Relaxed structures: Fd-3m PrMg2(100) on Fm-3m Rh2P(100)

2 cells of PrMg2(100) on 5 of Rh2P(100), with [010] along [01-3]; the film is strained by +0.1% and +0.1% in the plane and +0.1% along its normal. The learned potential PET-MAD placed the film on the substrate, for up to three pairs of terminations. DFT then relaxed up to 6 Å on each side of the interface, with the rest of the substrate held and the rest of the film rigid, and the same atoms of each slab alone.

The interface (24 Mg, 25 P, 12 Pr and 50 Rh atoms), relaxed in r2SCAN+rVV10:
111
Lattice="3.8877 7.7754 0 -7.7754 3.8877 0 0 0 38.4" pbc="T T F"
P -1.943 1.945 6.592
P -5.831 5.833 6.592
P -1.943 5.833 6.592
P 1.945 5.833 6.592
P -1.943 9.72 6.592
Rh -3.886 1.944 7.8
Rh 0.001 1.944 7.8
Rh -5.83 3.889 7.8
Rh -1.942 3.889 7.8
Rh -3.886 5.831 7.8
Rh 0.001 5.831 7.8
Rh -5.83 7.776 7.8
Rh -1.942 7.776 7.8
Rh 1.946 7.776 7.8
Rh -3.886 9.719 7.8
P 0.001 0 9.186
P -3.887 3.888 9.186
P 0.001 3.888 9.186
P -3.887 7.776 9.186
P 0.001 7.776 9.186
Rh 0 1.943 10.548
Rh -5.832 3.887 10.548
Rh -1.944 3.887 10.548
Rh 1.943 3.887 10.548
Rh -3.888 5.83 10.548
Rh 0 5.83 10.548
Rh -1.944 7.774 10.548
Rh 1.943 7.774 10.548
Rh -3.888 9.718 10.548
Rh 0 9.718 10.548
P -1.944 1.944 11.911
P -5.832 5.832 11.911
P -1.944 5.832 11.911
P 1.944 5.832 11.911
P -1.944 9.719 11.911
Rh -3.888 1.944 13.285
Rh 0 1.944 13.285
Rh -5.832 3.888 13.285
Rh -1.944 3.888 13.285
Rh 1.944 3.888 13.285
Rh -3.888 5.832 13.285
Rh 0 5.832 13.285
Rh -1.944 7.775 13.285
Rh 1.944 7.775 13.285
Rh -3.888 9.719 13.285
P -7.763 3.906 14.597
P 0.014 3.892 14.632
P -3.881 7.742 14.642
P -3.911 3.889 14.668
P -0.019 7.752 14.652
Rh -3.875 9.745 15.911
Rh 0.071 1.944 16.041
Rh -1.979 3.922 15.984
Rh -0.026 5.789 16.013
Rh -1.953 7.733 16.042
Rh 1.944 7.765 16.02
Rh -5.812 3.885 16.108
Rh -5.79 7.79 16.059
Rh -0.017 9.687 16.092
Rh -3.89 5.835 16.174
P -1.837 1.995 17.197
P 1.97 5.861 17.328
P -2.051 9.691 17.319
P -5.833 5.85 17.5
P -1.979 5.864 17.626
Rh 3.797 7.699 18.062
Rh -4.013 8.852 18.425
Rh -1.101 3.774 18.496
Rh 0.193 6.188 18.666
Pr -3.935 3.592 18.84
Rh 1.452 3.801 18.843
Rh -1.541 8.003 18.799
Rh 1.215 8.581 18.817
Rh -3.798 6.384 19.08
Rh -6.28 5.107 19.677
Rh -2.386 10.27 19.962
Pr 2.493 6.498 20.411
Mg -0.898 1.98 20.511
Pr -1.084 5.34 21.016
Mg -3.006 8.005 21.089
Mg -0.18 8.831 21.074
Mg -5.816 7.039 21.272
Pr -6.195 3.766 22.309
Mg -2.83 3.077 23.231
Mg -3.793 6.046 23.329
Mg 1.92 8.02 23.369
Mg -4.83 8.887 23.459
Pr 0.472 2.644 24.402
Pr -1.381 8.35 24.386
Mg -4.838 4.046 25.483
Mg -1.923 5.018 25.481
Mg 0.993 5.99 25.483
Mg -3.867 10.849 25.481
Pr -2.408 1.618 26.572
Pr -4.352 7.45 26.572
Mg 0.021 4.047 27.656
Mg -6.78 5.015 27.659
Mg -0.949 6.959 27.659
Mg -1.923 9.878 27.656
Pr -3.385 4.532 28.851
Pr 2.446 6.476 28.851
Mg -0.935 2.108 29.83
Mg -5.83 6.954 29.827
Mg -2.879 7.939 29.83
Mg 0.001 8.898 29.827
Pr -6.297 3.561 30.867
Pr -0.465 5.505 30.867
Mg -2.902 3.082 31.897
Mg -3.865 5.981 31.895
Mg 1.966 7.925 31.895
Mg -4.846 8.913 31.897

The strained slab of Fd-3m PrMg2(100) alone (24 Mg and 12 Pr atoms), relaxed in r2SCAN+rVV10:
36
Lattice="3.8877 7.7754 0 -7.7754 3.8877 0 0 0 25.6" pbc="T T F"
Pr -3.46 4.207 7.085
Pr 2.337 6.139 7.086
Mg -1.014 1.778 7.781
Mg -5.938 6.616 7.781
Mg -2.96 7.618 7.782
Mg -0.109 8.569 7.781
Pr -0.56 5.173 8.832
Pr -6.391 3.229 8.856
Mg -2.988 2.744 10.013
Mg -3.96 5.659 10.012
Mg 1.866 7.601 10.012
Mg -4.937 8.574 10.012
Pr 0.41 2.259 11.209
Pr -1.531 8.084 11.21
Mg -4.934 3.715 12.161
Mg -2.018 4.686 12.16
Mg 0.898 5.658 12.161
Mg -3.962 10.518 12.16
Pr -2.504 1.286 13.251
Pr -4.448 7.118 13.251
Mg -0.075 3.715 14.335
Mg -6.876 4.683 14.338
Mg -1.045 6.627 14.338
Mg -2.019 9.547 14.335
Pr -3.481 4.201 15.53
Pr 2.35 6.144 15.53
Mg -1.03 1.776 16.509
Mg -5.926 6.622 16.506
Mg -2.974 7.608 16.509
Mg -0.094 8.566 16.506
Pr -6.392 3.229 17.546
Pr -0.561 5.173 17.546
Mg -2.997 2.75 18.576
Mg -3.961 5.649 18.574
Mg 1.871 7.593 18.574
Mg -4.941 8.582 18.576

The interface (24 Mg, 25 P, 12 Pr and 50 Rh atoms), relaxed in r2SCAN+rVV10:
111
Lattice="3.8877 7.7754 0 -7.7754 3.8877 0 0 0 40.32" pbc="T T F"
P -1.943 1.945 7.415
P -5.831 5.833 7.415
P -1.943 5.833 7.415
P 1.945 5.833 7.415
P -1.943 9.72 7.415
Rh -3.886 1.944 8.624
Rh 0.001 1.944 8.624
Rh -5.83 3.889 8.623
Rh -1.942 3.889 8.623
Rh -3.886 5.831 8.624
Rh 0.001 5.831 8.624
Rh -5.83 7.776 8.623
Rh -1.942 7.776 8.623
Rh 1.946 7.776 8.623
Rh -3.886 9.719 8.624
P 0.001 0 10.009
P -3.887 3.888 10.009
P 0.001 3.888 10.009
P -3.887 7.776 10.009
P 0.001 7.776 10.009
Rh 0 1.943 11.371
Rh -5.832 3.887 11.371
Rh -1.944 3.887 11.371
Rh 1.943 3.887 11.371
Rh -3.888 5.83 11.371
Rh 0 5.83 11.371
Rh -1.944 7.774 11.371
Rh 1.943 7.774 11.371
Rh -3.888 9.718 11.371
Rh 0 9.718 11.371
P -1.944 1.944 12.734
P -5.832 5.832 12.734
P -1.944 5.832 12.734
P 1.944 5.832 12.734
P -1.944 9.719 12.734
Rh -3.888 1.944 14.108
Rh 0 1.944 14.108
Rh -5.832 3.888 14.108
Rh -1.944 3.888 14.108
Rh 1.944 3.888 14.108
Rh -3.888 5.832 14.108
Rh 0 5.832 14.108
Rh -1.944 7.775 14.108
Rh 1.944 7.775 14.108
Rh -3.888 9.719 14.108
P -3.889 3.894 15.489
P -0.011 3.893 15.476
P -3.883 7.765 15.483
P -0.009 7.769 15.478
P -3.884 11.659 15.47
Rh -0.015 1.935 16.843
Rh -1.947 3.9 16.848
Rh 1.935 3.882 16.823
Rh -0.01 5.833 16.848
Rh 1.944 7.754 16.825
Rh -3.89 9.717 16.814
Rh 0.003 9.713 16.833
Rh -5.836 3.888 16.874
Rh -3.881 5.835 16.86
Rh -1.947 7.782 16.882
P -1.935 1.916 18.199
P -5.882 5.845 18.222
P 1.932 5.807 18.224
P -1.925 9.742 18.239
P -1.916 5.858 18.29
Rh -3.875 1.979 19.54
Rh -1.94 3.859 19.547
Rh -5.807 7.768 19.546
Rh 1.839 7.781 19.539
Rh -3.858 9.778 19.494
Rh -0.011 1.919 19.611
Rh 0.007 5.821 19.593
Rh -3.899 5.887 19.563
Rh -5.68 3.953 19.655
Rh -1.901 7.804 19.655
Mg 0.133 3.874 21.307
Mg -3.987 8.049 21.311
Mg -1.685 9.745 21.513
Mg -2.237 2.195 21.567
Mg 0.113 7.555 21.586
Pr 3.624 7.665 21.593
Pr -2.357 5.583 21.788
Mg -5.646 5.762 21.817
Pr 1.887 5.337 23.638
Pr -4.001 3.471 23.856
Mg -0.472 2.753 24.216
Mg -2.443 8.561 24.246
Mg -7.236 3.76 24.683
Mg -1.323 5.714 24.729
Pr 0.973 8.178 25.269
Pr -4.85 6.208 25.384
Mg -5.279 2.666 26.698
Mg -2.363 3.638 26.7
Mg 0.553 4.61 26.698
Mg -4.306 9.47 26.7
Pr 0.064 1.216 27.76
Pr -1.879 7.048 27.76
Mg -3.332 1.686 28.875
Mg -4.306 4.607 28.869
Mg 1.525 6.551 28.869
Mg -5.276 7.518 28.875
Pr -0.919 4.149 30.001
Pr -2.863 9.98 30.001
Mg -1.385 0.704 31.079
Mg -6.255 5.567 31.08
Mg -3.329 6.536 31.079
Mg -0.424 7.511 31.08
Pr -3.809 3.122 31.997
Pr 2.022 5.066 31.997
Mg -1.289 5.283 33.012
Mg -3.233 11.115 33.012

The strained slab of Fd-3m PrMg2(100) alone (24 Mg and 12 Pr atoms), relaxed in r2SCAN+rVV10:
36
Lattice="3.8877 7.7754 0 -7.7754 3.8877 0 0 0 25.92" pbc="T T F"
Mg -4.66 5.388 6.649
Mg 1.206 7.23 6.668
Pr -1.411 5.289 7.749
Pr -3.312 11.134 7.749
Mg -1.89 1.891 8.527
Mg 1.042 2.897 8.535
Mg -3.838 7.75 8.536
Mg -0.89 8.704 8.527
Pr -4.309 4.337 9.674
Pr 1.522 6.282 9.694
Mg 0.067 0.942 10.796
Mg -0.905 3.826 10.785
Mg -1.884 6.771 10.796
Mg -2.837 9.661 10.785
Pr -5.278 7.248 11.957
Pr 0.555 9.189 11.959
Mg -5.761 3.836 12.962
Mg -2.844 4.808 12.964
Mg 0.071 5.78 12.962
Mg 2.987 6.752 12.964
Pr -0.417 2.386 14.024
Pr -2.361 8.217 14.024
Mg -3.814 2.856 15.139
Mg 2.018 4.8 15.139
Mg -4.788 5.777 15.133
Mg 1.044 7.721 15.133
Pr -1.401 5.318 16.265
Pr -3.345 11.15 16.265
Mg -1.867 1.874 17.343
Mg 1.038 2.849 17.344
Mg -3.811 7.706 17.343
Mg -0.906 8.681 17.344
Pr -4.291 4.292 18.261
Pr 1.54 6.236 18.261
Mg 0.173 0.622 19.276
Mg -1.771 6.453 19.276

The interface (24 Mg, 25 P, 12 Pr and 50 Rh atoms), relaxed in r2SCAN+rVV10:
111
Lattice="3.8877 7.7754 0 -7.7754 3.8877 0 0 0 38.4" pbc="T T F"
P -1.943 1.945 6.62
P -5.831 5.833 6.62
P -1.943 5.833 6.62
P 1.945 5.833 6.62
P -1.943 9.72 6.62
Rh -3.886 1.944 7.828
Rh 0.001 1.944 7.828
Rh -5.83 3.889 7.828
Rh -1.942 3.889 7.828
Rh -3.886 5.831 7.828
Rh 0.001 5.831 7.828
Rh -5.83 7.776 7.828
Rh -1.942 7.776 7.828
Rh 1.946 7.776 7.828
Rh -3.886 9.719 7.828
P 0.001 0 9.213
P -3.887 3.888 9.213
P 0.001 3.888 9.213
P -3.887 7.776 9.213
P 0.001 7.776 9.213
Rh 0 1.943 10.575
Rh -5.832 3.887 10.575
Rh -1.944 3.887 10.575
Rh 1.943 3.887 10.575
Rh -3.888 5.83 10.575
Rh 0 5.83 10.575
Rh -1.944 7.774 10.575
Rh 1.943 7.774 10.575
Rh -3.888 9.718 10.575
Rh 0 9.718 10.575
P -1.944 1.944 11.938
P -5.832 5.832 11.938
P -1.944 5.832 11.938
P 1.944 5.832 11.938
P -1.944 9.719 11.938
Rh -3.888 1.944 13.312
Rh 0 1.944 13.312
Rh -5.832 3.888 13.312
Rh -1.944 3.888 13.312
Rh 1.944 3.888 13.312
Rh -3.888 5.832 13.312
Rh 0 5.832 13.312
Rh -1.944 7.775 13.312
Rh 1.944 7.775 13.312
Rh -3.888 9.719 13.312
P -0.003 0.027 14.683
P -3.879 3.9 14.669
P -0.008 3.889 14.701
P -3.885 7.795 14.669
P -0.011 7.781 14.676
Rh -3.928 1.964 16.043
Rh -5.827 3.899 15.991
Rh 1.956 3.928 16.033
Rh -0.007 5.85 16.022
Rh -3.886 5.861 15.995
Rh -3.87 9.754 16.026
Rh -1.954 3.941 16.143
Rh -1.955 7.791 16.066
Rh 1.935 7.786 16.067
Rh -0.015 1.975 16.157
P -5.806 5.826 17.349
P -2.089 1.966 17.383
P 1.969 5.872 17.405
P -1.893 5.874 17.476
P -1.953 9.713 17.501
Rh -6.18 3.939 18.625
Rh 1.774 3.766 18.726
Rh -3.894 5.691 18.663
Rh 0.111 5.801 18.714
Rh -3.985 9.589 18.73
Rh -3.886 2.214 18.84
Rh -0.979 3.333 18.822
Rh -1.915 7.758 18.817
Rh 2.351 8.098 18.818
Rh 0.739 1.951 20.256
Mg -1.905 5.351 20.343
Mg 0.189 7.778 20.274
Mg -4.598 4.159 20.608
Mg -3.853 11.121 20.757
Pr -4.023 7.635 20.864
Mg 0.655 4.509 21.276
Pr -1.853 2.235 21.39
Mg -1.594 9.839 22.423
Mg -6.499 5.291 22.689
Mg -0.754 6.816 22.814
Pr -3.257 4.74 23.823
Pr 2.71 6.691 23.784
Mg -5.606 7.272 24.693
Mg -2.675 8.13 24.717
Mg 0.281 9.09 24.692
Mg -0.708 2.362 24.798
Pr -6.065 3.764 25.867
Pr -0.234 5.708 25.867
Mg -2.664 3.277 26.952
Mg -3.636 6.194 26.954
Mg 2.195 8.138 26.954
Mg -4.608 9.109 26.952
Pr 0.736 2.793 28.032
Pr -1.207 8.624 28.032
Mg -4.611 4.25 29.122
Mg -1.698 5.219 29.12
Mg 1.221 6.194 29.122
Mg -3.642 11.05 29.12
Pr -2.186 1.82 30.276
Pr -4.13 7.651 30.276
Mg 0.25 4.231 31.329
Mg -6.566 5.235 31.331
Mg -0.735 7.178 31.331
Mg -1.694 10.062 31.329
Pr -3.159 4.725 32.101
Pr 2.672 6.669 32.101

The strained slab of Fd-3m PrMg2(100) alone (24 Mg and 12 Pr atoms), relaxed in r2SCAN+rVV10:
36
Lattice="3.8877 7.7754 0 -7.7754 3.8877 0 0 0 25.6" pbc="T T F"
Mg -4.453 4.57 7.021
Mg -1.609 5.518 7.022
Mg 1.378 6.513 7.021
Mg -3.553 11.349 7.022
Pr -2.058 2.127 8.084
Pr -4.002 7.958 8.084
Mg 0.38 4.532 9.08
Mg -6.442 5.559 9.079
Mg -0.611 7.503 9.079
Mg -1.564 10.363 9.08
Pr -3.032 5.049 10.04
Pr 2.799 6.993 10.04
Mg -0.609 2.615 11.252
Mg -5.452 7.48 11.251
Mg -2.553 8.446 11.252
Mg 0.38 9.424 11.251
Pr -5.944 4.077 12.348
Pr -0.113 6.02 12.348
Mg -2.543 3.589 13.433
Mg -3.515 6.506 13.435
Mg 2.316 8.45 13.435
Mg -4.487 9.421 13.433
Pr 0.857 3.105 14.513
Pr -1.086 8.936 14.513
Mg -4.49 4.562 15.602
Mg -1.577 5.531 15.601
Mg 1.342 6.506 15.602
Mg -3.521 11.362 15.601
Pr -2.065 2.132 16.757
Pr -4.008 7.963 16.757
Mg 0.371 4.543 17.81
Mg -6.445 5.547 17.812
Mg -0.614 7.491 17.812
Mg -1.573 10.374 17.81
Pr -3.038 5.037 18.582
Pr 2.793 6.981 18.582
